Relaxed structures from a DFT study of interstitial H near the interface of HfO2/SiO2 on Si0.75Ge0.25(001) strained to Si

They can include metastable forms and reference structures, such as a clean host or a free molecule. Learned potentials proposed many of the starting structures, and made any amorphous part.

A periodic cell (Ge22H5Hf33O130Si100, charge +1), relaxed in r2SCAN:
290
Lattice="10.8885 0 0 0 10.8885 0 1.0626 -0.3853 38.1647" pbc="T T T"
O 2.831 2.783 0.104
Si 4.04 3.877 0.23
O 8.299 8.154 0.152
Si 9.468 9.285 0.208
Si 1.583 1.764 0.334
Si 1.989 7.069 0.299
Si 4.058 9.405 0.281
Si 7.196 6.994 0.408
Si 7.496 1.817 0.49
Si 9.134 3.588 0.49
Ge 2.816 0.071 1.544
Si 0.234 8.15 1.504
Si 8.507 0.068 1.641
Si 5.668 2.788 1.612
Si 3.062 5.521 1.645
Ge 5.576 8.194 1.632
Ge 8.293 5.403 1.74
Ge 0.055 2.768 1.77
Si 4.283 1.39 2.938
Ge 1.544 4.227 2.997
Si 9.797 6.804 2.965
Si 1.508 9.536 2.971
Ge 7.007 9.63 2.968
Si 6.902 4.105 3.137
Si 4.324 6.824 3.114
Si 9.754 1.31 3.18
Ge 8.388 8.175 4.345
Si 5.599 0.056 4.373
Si 8.33 2.728 4.428
Ge 2.918 2.751 4.354
Si 0.189 5.521 4.437
Si 2.898 8.215 4.37
Si 0.246 -0.032 4.47
Si 5.638 5.488 4.514
Si 1.574 1.383 5.8
Si 6.962 1.381 5.753
Si 4.243 4.12 5.781
Si 9.717 4.112 5.777
Si 7.028 6.847 5.821
Si 1.553 6.869 5.756
Si 9.728 9.532 5.772
Si 4.27 9.564 5.767
Ge 8.342 0.015 7.133
Ge 5.596 2.732 7.139
Si 2.949 0.057 7.163
Si 11.077 2.744 7.152
Ge 2.892 5.496 7.159
Si 8.396 5.49 7.169
Si 5.641 8.209 7.161
Ge 11.054 8.162 7.17
Si 9.721 1.379 8.522
Si 1.516 4.121 8.535
Ge 6.981 4.136 8.533
Si 4.3 6.836 8.542
Ge 1.552 9.583 8.542
Si 4.277 1.386 8.579
Si 9.707 6.816 8.599
Si 6.993 9.547 8.557
Si 5.67 0.037 9.923
Si 11.016 0.013 9.915
Ge 8.338 2.711 9.937
Si 2.914 2.804 9.879
Si 5.619 5.485 9.939
Si 11.079 5.463 9.947
Si 8.344 8.2 9.945
Ge 2.944 8.189 9.954
Si 1.542 1.402 11.13
Si 4.258 4.141 11.323
Si 9.689 4.112 11.272
Si 1.538 6.825 11.327
Si 6.966 6.847 11.292
Si 4.36 9.572 11.285
Si 6.982 1.353 11.38
Si 9.675 9.555 11.364
Ge 2.943 0.11 12.509
Ge 11.067 2.69 12.541
Si 5.567 2.706 12.701
Ge 8.357 5.5 12.683
Si 2.955 5.558 12.704
Si 11.074 8.186 12.697
Si 8.284 -0.028 12.805
Ge 5.67 8.211 12.758
Ge 1.568 4.087 13.899
Si 1.649 9.588 13.881
Si 9.825 1.252 14.009
Si 6.754 4.267 13.98
Si 4.255 1.329 14.094
Si 9.734 6.853 14.117
Si 4.192 6.96 14.188
Ge 7.015 9.524 14.382
H 7.587 3.324 14.936
Si 0.571 0.149 15.316
Si 2.627 2.514 15.256
Si 10.946 5.232 15.261
Si 3.242 8.794 15.385
Si 5.042 10.432 15.429
Si 9.009 2.751 15.523
Si 5.761 5.835 15.48
Si 8.241 7.834 15.663
O 1.533 1.399 15.75
O 9.85 4.087 15.839
O 7.048 6.744 15.896
H 0.82 5.832 16.372
O 3.057 3.309 16.596
O 11.187 10.244 16.723
H 5.281 -0.008 16.831
O 8.352 2.064 16.813
O 2.461 8.653 16.847
O 5.083 5.421 16.891
O 8.889 8.057 17.15
Si 1.267 9.365 17.718
O 6.571 3.586 17.894
Si 7.906 2.732 18.25
Si 2.623 3.362 18.159
O 10.059 5.905 18.181
O 1.11 3.992 18.285
Si 5.369 4.625 18.27
Si 9.782 7.49 18.399
O 11.208 8.251 18.398
O 2.689 1.873 18.746
O 9.272 3.484 18.716
O 3.904 4.149 18.804
Si 10.551 4.513 18.879
O 1.953 10.263 18.866
O 7.374 1.601 19.237
O 6.018 5.517 19.444
Si 2.074 0.752 19.725
O 8.992 7.73 19.812
O 0.579 1.29 20.079
O 6.66 10.097 20.169
O 10.767 4.778 20.437
Si 7.526 0.564 20.469
O 9.132 0.294 20.563
Si 6.408 5.185 20.989
O 2.942 0.566 21.061
Si 10.386 1.046 21.235
O 7.848 4.521 21.257
Si 9.196 7.997 21.41
Hf 5.994 8.818 21.51
O 5.291 4.166 21.608
O 6.399 6.67 21.66
O 10.376 8.958 21.735
O 3.253 5.756 21.832
O 7.11 1.195 21.879
Hf 9.726 4.471 22.037
O 4.143 8.229 22.024
O 10.029 2.429 22.074
O 7.862 8.587 22.236
O 2.87 3.134 22.341
O 9.321 6.589 22.259
O 1.548 7.697 22.319
Si 3.894 4.368 22.369
O 11.012 0.278 22.516
Si 3.014 7.187 22.536
O 5.374 10.292 22.771
Hf 3.165 1.034 22.983
O 11.303 4.82 23.331
Hf 0.69 9.231 23.297
Hf 7.584 6.652 23.515
O 2.578 9.953 23.465
Hf 6.581 0.842 23.758
O 4.914 1.967 23.782
O 1.589 1.81 23.9
O 3.84 4.609 24.023
O 6.475 5.021 23.985
Hf 10.434 1.534 24.148
O 8.866 4.866 24.122
O 8.412 1.985 24.2
O 3.349 7.217 24.212
O 5.877 7.628 24.195
Hf 4.426 9.2 24.317
Hf 1.851 3.825 24.356
O 11.464 7.825 24.831
Hf 10.432 6.032 24.921
O 10.636 10.595 24.912
O 8.732 7.454 24.968
O 6.214 10.138 25.089
O 3.714 0.337 25.23
Hf 7.502 3.611 25.188
Hf 5.041 5.929 25.154
O 11.004 3.073 25.434
O 6.586 1.667 25.747
O 1.383 5.478 25.65
Hf 4.546 2.201 25.919
O 2.719 3.007 26.075
O 5.588 4.015 26.09
Hf 2.155 7.315 26.188
O 3.714 8.77 26.212
O 6.699 6.269 26.489
O 3.762 6.024 26.678
O 8.596 9.767 26.705
O 9.789 5.99 26.789
Hf 6.809 -0.257 26.959
O 1.451 0.772 27.021
Hf 8.294 7.585 26.967
O 1.275 9.114 27.044
Hf 10.515 10.416 26.969
O 7.996 3.756 27.078
Hf 3.011 10.47 27.086
O 9.92 1.451 27.204
Hf 0.934 2.711 27.337
O 4.69 0.871 27.532
O 6.497 8.794 27.739
Hf 6.506 4.911 28.061
O 1.944 6.899 28.246
O 9.968 7.94 28.2
O 7.267 1.123 28.38
O 10.387 3.909 28.378
O 2.241 3.781 28.493
Hf 8.873 2.491 28.554
O 4.905 3.644 28.599
Hf 3.371 5.464 28.663
O 8.015 6.169 28.719
Hf 9.948 5.848 28.932
O 5.219 6.37 29.021
O 2.76 9.717 29.042
O 10.614 10.33 29.049
Hf 0.828 8.506 29.154
Hf 5.596 1.875 29.381
O 0.918 1.86 29.517
O 7.293 3.467 29.575
Hf 5.762 8.309 29.568
O 5.407 10.466 29.827
O 3.728 1.498 30.071
O 11.065 6.93 30.29
O 9.274 1.88 30.449
Hf 2.351 2.958 30.375
O 7.378 8.187 30.545
O 2.907 5.101 30.551
Hf 3.606 10.352 30.691
Hf 10.893 0.484 30.76
O 9.527 4.666 30.906
O 4.393 8.456 31.061
O 0.908 9.356 31.061
O 5.842 2.504 31.409
Hf 7.921 3.24 31.567
O 1.94 0.853 31.771
O 1.044 3.685 31.819
Si 10.566 4.5 32.123
Si 7.701 8.396 32.114
O 3.488 3.37 32.246
O 7.063 4.925 32.24
Hf 11.153 7.862 32.313
O 9.87 0.088 32.449
O 2.381 7.206 32.432
O 9.161 7.835 32.386
O 7.45 9.946 32.478
Hf 2.503 5.178 32.626
Si 4.822 2.595 32.683
O 7.793 1.701 32.801
O 11.223 5.807 32.796
O 6.486 7.586 32.929
O 3.205 9.832 32.869
Si 8.395 0.24 33.088
O 4.256 1.111 33.058
O 4.71 5.935 33.109
Hf 4.043 7.944 33.131
Si 2.742 0.47 33.158
O 9.741 3.581 33.219
Si 6.36 5.932 33.255
O 5.431 3.318 34.015
O 11.192 8.716 34.105
O 1.915 0.775 34.475
O 2.422 5.18 34.591
O 8.247 0.055 34.713
O 7.171 5.83 34.67
Si 9.962 3.428 34.879
O 3.402 7.595 34.99
O 11.49 2.881 35.22
O 8.773 2.5 35.427
O 9.625 4.907 35.427
O 9.247 7.464 35.413
O 3.473 2.541 35.498
Si 5.1 2.795 35.538
Si 10.747 8.131 35.53
Si 1.94 1.961 35.589
Si 8.476 6.053 35.619
Si 2.423 6.433 35.607
Si 7.789 1.233 35.716
O 6.177 1.562 35.681
O 11.807 6.968 35.903
O 5.432 3.791 36.792
O 10.802 9.209 36.781
O 1.841 1.274 37.057
O 2.834 5.857 37.08
O 7.863 5.978 37.125
O 8.109 0.767 37.224
H 5.775 9.593 37.242
H 10.705 3.647 37.344
O 4.003 7.922 37.982

A periodic cell (Ge22H5Hf33O130Si100, net moment 1 μB), relaxed in r2SCAN:
290
Lattice="10.8885 0 0 0 10.8885 0 1.0626 -0.3853 38.1647" pbc="T T T"
O 2.825 2.783 0.086
O 8.293 8.154 0.134
Si 4.032 3.878 0.233
Si 9.461 9.287 0.211
Si 1.578 1.764 0.337
Si 1.982 7.07 0.306
Si 4.051 9.404 0.286
Si 7.191 6.997 0.411
Si 7.487 1.818 0.498
Si 9.127 3.587 0.495
Ge 2.81 0.072 1.548
Si 0.226 8.152 1.508
Si 8.499 0.066 1.644
Si 5.659 2.789 1.615
Si 3.054 5.52 1.649
Ge 5.571 8.196 1.635
Ge 8.287 5.407 1.741
Ge 0.051 2.77 1.772
Si 4.275 1.391 2.945
Ge 1.54 4.226 3.005
Si 9.79 6.806 2.971
Si 1.501 9.538 2.975
Ge 7.002 9.629 2.976
Si 6.894 4.109 3.136
Si 4.318 6.824 3.116
Si 9.748 1.31 3.181
Si 5.593 0.057 4.378
Si 8.322 2.732 4.424
Ge 2.913 2.75 4.364
Si 0.183 5.523 4.442
Si 2.892 8.217 4.372
Ge 8.383 8.175 4.355
Si 0.239 -0.03 4.474
Si 5.631 5.489 4.518
Si 1.567 1.382 5.809
Si 6.956 1.387 5.752
Si 4.238 4.122 5.79
Si 9.707 4.111 5.777
Si 7.02 6.846 5.83
Si 1.548 6.871 5.76
Si 9.723 9.534 5.78
Si 4.264 9.564 5.771
Ge 8.336 0.023 7.134
Ge 5.594 2.734 7.146
Si 2.945 0.056 7.171
Si 11.063 2.745 7.153
Ge 2.884 5.498 7.165
Si 8.39 5.489 7.175
Si 5.634 8.211 7.169
Ge 11.051 8.163 7.178
Si 9.715 1.38 8.533
Si 1.498 4.124 8.531
Ge 6.98 4.135 8.544
Si 4.271 1.389 8.583
Si 4.296 6.834 8.551
Si 9.701 6.817 8.605
Ge 1.551 9.581 8.552
Si 6.987 9.56 8.555
Si 5.669 0.045 9.929
Si 11.014 0.011 9.923
Si 2.904 2.815 9.867
Si 5.617 5.485 9.946
Si 8.338 8.213 9.938
Ge 8.337 2.71 9.954
Si 11.068 5.461 9.954
Ge 2.94 8.185 9.967
Si 1.539 1.41 11.124
Si 4.258 4.133 11.321
Si 9.685 4.114 11.294
Si 1.533 6.814 11.339
Si 6.971 6.855 11.284
Si 4.361 9.576 11.289
Si 6.981 1.351 11.401
Si 9.675 9.553 11.372
Ge 2.939 0.115 12.501
Ge 11.064 2.679 12.548
Si 5.561 2.723 12.693
Ge 8.327 5.504 12.676
Si 2.972 5.557 12.705
Si 11.068 8.174 12.707
Si 8.308 -0.017 12.814
Ge 5.669 8.207 12.755
Ge 1.578 4.081 13.89
Si 6.644 4.358 13.916
Si 1.649 9.588 13.872
Si 9.85 1.242 14.036
Si 4.267 1.326 14.076
Si 9.729 6.819 14.119
Si 4.19 6.97 14.194
Ge 7.025 9.523 14.371
H 7.718 3.364 14.874
Si 2.639 2.503 15.239
Si 0.586 0.144 15.302
Si 10.956 5.202 15.27
Si 3.243 8.805 15.364
Si 5.048 10.434 15.413
Si 8.997 2.754 15.52
Si 5.751 5.841 15.462
Si 8.237 7.821 15.649
O 1.562 1.381 15.754
O 9.929 4.041 15.904
O 7.029 6.757 15.909
H 0.845 5.845 16.35
O 3.067 3.302 16.586
O 11.194 10.245 16.72
H 5.289 0.003 16.813
O 2.474 8.657 16.842
O 8.423 2.027 16.854
O 5.087 5.415 16.887
O 8.892 8.046 17.145
Si 1.274 9.363 17.701
O 6.608 3.586 17.889
Si 2.647 3.352 18.145
Si 7.94 2.722 18.242
Si 5.392 4.61 18.246
O 10.077 5.901 18.186
O 1.139 3.988 18.306
Si 9.793 7.486 18.382
O 11.215 8.253 18.398
O 2.704 1.863 18.74
O 9.285 3.486 18.767
O 3.935 4.12 18.801
Si 10.571 4.508 18.873
O 1.952 10.249 18.873
O 7.378 1.623 19.262
O 6.028 5.502 19.441
Si 2.081 0.745 19.709
O 9.007 7.722 19.811
O 0.591 1.295 20.079
O 6.669 10.101 20.173
O 10.788 4.787 20.438
Si 7.537 0.57 20.466
O 9.141 0.29 20.569
Si 6.405 5.179 20.982
O 2.945 0.565 21.058
Si 10.398 1.046 21.227
O 7.847 4.533 21.29
Si 9.203 7.99 21.402
Hf 6 8.814 21.495
O 5.292 4.16 21.614
O 6.384 6.665 21.658
O 10.37 8.962 21.749
O 3.256 5.757 21.836
O 7.125 1.186 21.889
Hf 9.738 4.472 22.016
O 4.149 8.233 22.05
O 10.036 2.426 22.077
O 7.86 8.571 22.227
O 2.865 3.137 22.344
O 9.335 6.588 22.267
O 1.55 7.698 22.323
Si 3.895 4.366 22.368
O 11.029 0.281 22.511
Si 3.015 7.186 22.54
O 5.385 10.284 22.768
Hf 3.162 1.033 22.97
O 11.303 4.818 23.334
Hf 0.691 9.234 23.296
Hf 7.583 6.636 23.499
O 2.581 9.955 23.468
Hf 6.582 0.836 23.755
O 4.914 1.961 23.777
O 1.594 1.81 23.905
O 3.841 4.604 24.025
O 6.473 5.012 23.992
Hf 10.437 1.537 24.135
O 8.866 4.862 24.128
O 8.415 1.982 24.207
O 3.345 7.209 24.218
O 5.879 7.616 24.201
Hf 4.432 9.191 24.306
Hf 1.852 3.824 24.355
O 11.461 7.827 24.832
Hf 10.429 6.034 24.913
O 10.634 10.598 24.909
O 8.722 7.448 24.962
O 6.215 10.131 25.09
O 3.717 0.335 25.235
Hf 7.507 3.609 25.187
Hf 5.041 5.925 25.156
O 11.004 3.069 25.435
O 6.584 1.663 25.747
O 1.378 5.478 25.651
Hf 4.544 2.198 25.91
O 2.719 3.007 26.078
O 5.589 4.011 26.099
Hf 2.154 7.314 26.185
O 3.713 8.768 26.208
O 6.694 6.271 26.497
O 3.759 6.021 26.68
O 8.596 9.767 26.703
O 9.785 5.993 26.785
Hf 6.81 -0.254 26.954
O 1.451 0.771 27.021
Hf 8.292 7.583 26.959
O 1.274 9.115 27.043
Hf 10.516 10.417 26.964
O 7.995 3.756 27.081
Hf 3.014 10.469 27.08
O 9.92 1.45 27.21
Hf 0.933 2.71 27.334
O 4.689 0.877 27.534
O 6.493 8.801 27.739
Hf 6.504 4.91 28.062
O 1.942 6.901 28.246
O 9.967 7.941 28.196
O 7.266 1.124 28.381
O 10.386 3.911 28.377
O 2.236 3.784 28.493
Hf 8.873 2.493 28.554
O 4.9 3.653 28.612
Hf 3.371 5.466 28.664
O 8.015 6.169 28.72
Hf 9.947 5.851 28.926
O 5.217 6.375 29.023
O 2.761 9.718 29.041
O 10.613 10.33 29.047
Hf 0.826 8.507 29.152
Hf 5.593 1.876 29.381
O 0.917 1.861 29.518
O 7.291 3.466 29.576
Hf 5.757 8.313 29.567
O 5.404 10.472 29.832
O 3.723 1.501 30.07
O 11.063 6.931 30.287
O 9.274 1.882 30.449
Hf 2.348 2.962 30.373
O 7.374 8.192 30.543
O 2.901 5.104 30.552
Hf 3.602 10.355 30.692
Hf 10.891 0.485 30.758
O 9.525 4.668 30.903
O 4.39 8.46 31.06
O 0.907 9.357 31.06
O 5.838 2.506 31.409
Hf 7.918 3.242 31.567
O 1.937 0.852 31.77
O 1.04 3.685 31.818
Si 10.562 4.501 32.122
Si 7.698 8.397 32.112
O 3.485 3.372 32.245
O 7.059 4.928 32.236
Hf 11.151 7.864 32.314
O 9.868 0.088 32.446
O 2.378 7.208 32.43
O 9.159 7.835 32.379
O 7.449 9.946 32.478
Hf 2.499 5.179 32.628
Si 4.819 2.597 32.684
O 7.79 1.699 32.794
O 11.22 5.808 32.793
O 6.483 7.586 32.926
O 3.201 9.833 32.87
Si 8.393 0.24 33.089
O 4.252 1.111 33.053
O 4.707 5.937 33.106
Hf 4.039 7.945 33.133
Si 2.738 0.471 33.159
O 9.735 3.583 33.217
Si 6.357 5.932 33.254
O 5.427 3.32 34.014
O 11.183 8.722 34.102
O 1.909 0.777 34.473
O 2.421 5.184 34.589
O 8.244 0.059 34.712
O 7.167 5.831 34.666
Si 9.957 3.431 34.88
O 3.398 7.596 34.987
O 11.486 2.882 35.211
O 8.765 2.503 35.418
O 9.62 4.911 35.421
O 9.241 7.467 35.403
O 3.468 2.542 35.486
Si 5.095 2.797 35.54
Si 10.739 8.135 35.531
Si 1.935 1.962 35.59
Si 8.471 6.057 35.621
Si 2.418 6.435 35.611
Si 7.784 1.235 35.719
O 6.171 1.562 35.673
O 11.8 6.968 35.889
O 5.427 3.794 36.79
O 10.799 9.211 36.778
O 1.836 1.275 37.053
O 2.824 5.861 37.08
O 7.856 5.982 37.122
O 8.106 0.772 37.223
H 5.764 9.59 37.242
H 10.689 3.635 37.341
O 3.998 7.92 37.978

A periodic cell (Ge22H5Hf33O130Si100, charge -1), relaxed in r2SCAN:
290
Lattice="10.8885 0 0 0 10.8885 0 1.0626 -0.3853 38.1647" pbc="T T T"
O 2.824 2.781 0.062
O 8.295 8.152 0.111
Si 4.031 3.876 0.234
Si 9.461 9.287 0.213
Si 1.58 1.763 0.339
Si 1.981 7.071 0.313
Si 4.05 9.402 0.286
Si 7.191 7 0.411
Si 7.485 1.816 0.504
Si 9.124 3.585 0.495
Ge 2.811 0.071 1.548
Si 0.225 8.153 1.511
Si 8.498 0.064 1.646
Si 5.655 2.788 1.615
Ge 5.573 8.199 1.635
Ge 8.288 5.409 1.738
Si 3.053 5.518 1.651
Ge 0.053 2.772 1.771
Si 4.275 1.39 2.948
Ge 1.541 4.224 3.012
Si 9.79 6.806 2.974
Si 1.501 9.539 2.976
Ge 7.004 9.628 2.982
Si 6.893 4.111 3.13
Si 4.318 6.824 3.114
Si 9.75 1.31 3.179
Si 5.595 0.057 4.38
Ge 2.914 2.748 4.372
Si 8.322 2.736 4.416
Si 0.184 5.524 4.444
Si 2.894 8.217 4.369
Ge 8.384 8.172 4.362
Si 0.24 -0.028 4.475
Si 5.632 5.488 4.513
Si 6.957 1.395 5.749
Si 1.566 1.379 5.817
Si 4.243 4.125 5.792
Si 9.704 4.111 5.777
Si 7.018 6.839 5.833
Si 1.551 6.874 5.76
Si 9.725 9.538 5.783
Si 4.264 9.562 5.772
Ge 8.337 0.033 7.13
Si 2.949 0.053 7.176
Ge 5.598 2.738 7.151
Si 11.06 2.747 7.154
Ge 2.887 5.5 7.166
Si 8.39 5.488 7.18
Si 5.632 8.205 7.169
Ge 11.057 8.168 7.18
Si 9.72 1.379 8.538
Si 1.496 4.124 8.521
Si 6.986 9.566 8.539
Si 4.265 1.394 8.582
Ge 6.984 4.137 8.555
Si 4.306 6.824 8.559
Si 9.701 6.824 8.602
Ge 1.559 9.579 8.563
Si 5.665 0.041 9.914
Si 11.025 0.016 9.933
Si 2.92 2.845 9.863
Si 11.072 5.463 9.941
Si 8.337 8.232 9.923
Ge 8.341 2.702 9.964
Si 5.63 5.488 9.964
Ge 2.944 8.175 9.976
Si 1.554 1.428 11.116
Si 9.705 4.114 11.288
Si 6.994 6.863 11.282
Si 4.366 9.579 11.291
Si 6.991 1.31 11.397
Si 4.309 4.129 11.361
Si 1.539 6.793 11.35
Si 9.684 9.551 11.377
Ge 2.936 0.118 12.495
Ge 11.075 2.683 12.551
Si 5.583 2.663 12.687
Ge 8.348 5.498 12.661
Si 3.012 5.559 12.703
Ge 5.672 8.201 12.749
Si 11.069 8.162 12.706
Si 8.327 -0.022 12.823
Si 6.37 4.602 13.605
Ge 1.602 4.092 13.881
Si 1.607 9.621 13.866
Si 4.275 1.308 14.077
Si 9.798 1.317 14.057
Si 9.739 6.798 14.125
Si 4.181 6.993 14.2
Ge 7.022 9.515 14.369
H 7.734 3.592 15.039
Si 2.649 2.503 15.228
Si 0.546 0.19 15.299
Si 10.997 5.203 15.286
Si 3.209 8.829 15.349
Si 5.742 5.839 15.447
Si 5.041 10.423 15.42
Si 8.937 2.871 15.526
Si 8.229 7.802 15.637
O 1.564 1.392 15.757
O 7.038 6.726 15.918
O 10.03 4.028 15.971
H 0.895 5.877 16.345
O 3.08 3.296 16.587
O 11.173 10.277 16.724
H 5.282 -0.011 16.823
O 2.45 8.675 16.841
O 8.456 2.045 16.863
O 5.099 5.397 16.887
O 8.877 8.038 17.147
Si 1.252 9.383 17.687
O 6.614 3.574 17.936
Si 2.658 3.352 18.139
Si 7.957 2.714 18.243
Si 5.397 4.606 18.245
O 10.086 5.906 18.199
O 1.152 3.985 18.323
Si 9.787 7.49 18.372
O 11.196 8.275 18.402
O 2.717 1.865 18.75
O 9.288 3.487 18.809
O 3.94 4.119 18.812
Si 10.579 4.506 18.865
O 1.933 10.254 18.88
O 7.405 1.601 19.261
O 6.02 5.51 19.447
Si 2.079 0.748 19.701
O 9.005 7.717 19.817
O 0.596 1.312 20.086
O 6.68 10.09 20.178
O 10.8 4.792 20.44
Si 7.55 0.559 20.465
O 9.152 0.273 20.59
Si 6.399 5.175 20.978
O 2.94 0.562 21.059
Si 10.407 1.045 21.228
O 7.842 4.54 21.308
Si 9.203 7.982 21.402
Hf 6.003 8.802 21.487
O 5.291 4.153 21.619
O 6.373 6.657 21.669
O 3.255 5.753 21.84
O 10.36 8.959 21.769
O 7.13 1.177 21.888
Hf 9.744 4.47 22
O 10.037 2.42 22.087
O 4.15 8.23 22.069
O 7.856 8.556 22.231
O 2.858 3.135 22.347
O 9.342 6.583 22.276
O 1.55 7.695 22.326
Si 3.893 4.361 22.367
O 11.048 0.281 22.512
Si 3.013 7.181 22.545
O 5.393 10.272 22.765
Hf 3.155 1.028 22.962
O 11.3 4.813 23.337
Hf 0.692 9.233 23.299
Hf 7.582 6.619 23.493
O 2.585 9.951 23.473
Hf 6.582 0.829 23.748
O 4.911 1.951 23.772
O 1.597 1.808 23.914
O 3.841 4.596 24.027
O 6.47 4.999 23.999
Hf 10.437 1.536 24.131
O 8.864 4.856 24.136
O 8.415 1.973 24.212
O 3.341 7.199 24.223
O 5.879 7.602 24.211
Hf 4.436 9.18 24.3
Hf 1.851 3.82 24.355
O 11.459 7.825 24.835
Hf 10.426 6.03 24.908
O 10.631 10.595 24.909
O 8.716 7.44 24.962
O 6.216 10.124 25.088
O 3.718 0.33 25.24
Hf 7.508 3.601 25.188
Hf 5.04 5.916 25.159
O 11.002 3.063 25.437
O 6.581 1.656 25.745
O 1.375 5.474 25.652
Hf 4.542 2.191 25.904
O 2.719 3.004 26.081
O 5.589 4.003 26.107
Hf 2.152 7.309 26.184
O 3.712 8.762 26.207
O 6.691 6.266 26.503
O 3.757 6.014 26.682
O 8.596 9.762 26.703
O 9.784 5.99 26.784
Hf 6.811 -0.256 26.95
O 1.451 0.766 27.021
Hf 8.291 7.576 26.956
O 1.275 9.111 27.043
Hf 10.516 10.412 26.962
O 7.995 3.751 27.083
Hf 3.016 10.464 27.078
O 9.92 1.444 27.212
Hf 0.934 2.705 27.333
O 4.688 0.876 27.535
O 6.488 8.801 27.738
Hf 6.504 4.904 28.065
O 1.944 6.898 28.247
O 9.967 7.938 28.195
O 7.265 1.121 28.38
O 10.387 3.907 28.375
O 2.235 3.782 28.494
Hf 8.873 2.489 28.554
O 4.898 3.655 28.623
Hf 3.372 5.462 28.666
O 8.016 6.164 28.721
Hf 9.948 5.847 28.925
O 5.217 6.374 29.025
O 2.763 9.715 29.042
O 10.613 10.326 29.047
Hf 0.826 8.503 29.152
Hf 5.592 1.872 29.381
O 0.917 1.857 29.516
O 7.292 3.461 29.576
Hf 5.754 8.313 29.565
O 5.405 10.474 29.836
O 3.721 1.499 30.067
O 11.064 6.926 30.284
O 9.276 1.879 30.447
Hf 2.347 2.96 30.373
O 7.372 8.19 30.538
O 2.898 5.101 30.552
Hf 3.601 10.355 30.694
Hf 10.891 0.481 30.758
O 9.526 4.664 30.899
O 4.388 8.459 31.058
O 0.905 9.352 31.059
O 5.836 2.503 31.407
Hf 7.919 3.239 31.568
O 1.936 0.847 31.767
O 1.038 3.679 31.818
Si 10.561 4.497 32.121
Si 7.698 8.392 32.108
O 3.484 3.368 32.242
O 7.056 4.926 32.229
Hf 11.152 7.861 32.317
O 9.866 0.085 32.444
O 2.377 7.203 32.428
O 9.158 7.828 32.369
O 7.451 9.94 32.475
Hf 2.497 5.175 32.632
Si 4.818 2.593 32.684
O 7.787 1.692 32.785
O 11.22 5.803 32.79
O 6.482 7.583 32.92
O 3.198 9.828 32.867
O 4.251 1.104 33.042
Si 8.392 0.236 33.089
O 4.706 5.934 33.102
Hf 4.037 7.941 33.135
Si 2.735 0.467 33.158
O 9.729 3.58 33.212
Si 6.356 5.928 33.252
O 5.427 3.316 34.011
O 11.178 8.724 34.096
O 1.905 0.774 34.468
O 2.424 5.184 34.588
O 8.241 0.057 34.709
O 7.168 5.828 34.66
Si 9.954 3.428 34.881
O 3.396 7.594 34.982
O 11.485 2.879 35.198
O 8.758 2.5 35.405
O 9.618 4.91 35.411
O 9.238 7.465 35.388
O 3.465 2.539 35.468
Si 5.092 2.795 35.542
Si 10.735 8.137 35.53
Si 1.933 1.959 35.591
Si 8.47 6.057 35.622
Si 2.417 6.434 35.616
Si 7.78 1.232 35.723
O 6.168 1.557 35.664
O 11.795 6.965 35.87
O 5.426 3.794 36.782
O 10.801 9.211 36.771
O 1.835 1.272 37.048
O 2.819 5.863 37.08
O 7.853 5.984 37.117
O 8.107 0.771 37.22
H 5.757 9.585 37.235
H 10.673 3.62 37.331
O 4 7.915 37.97
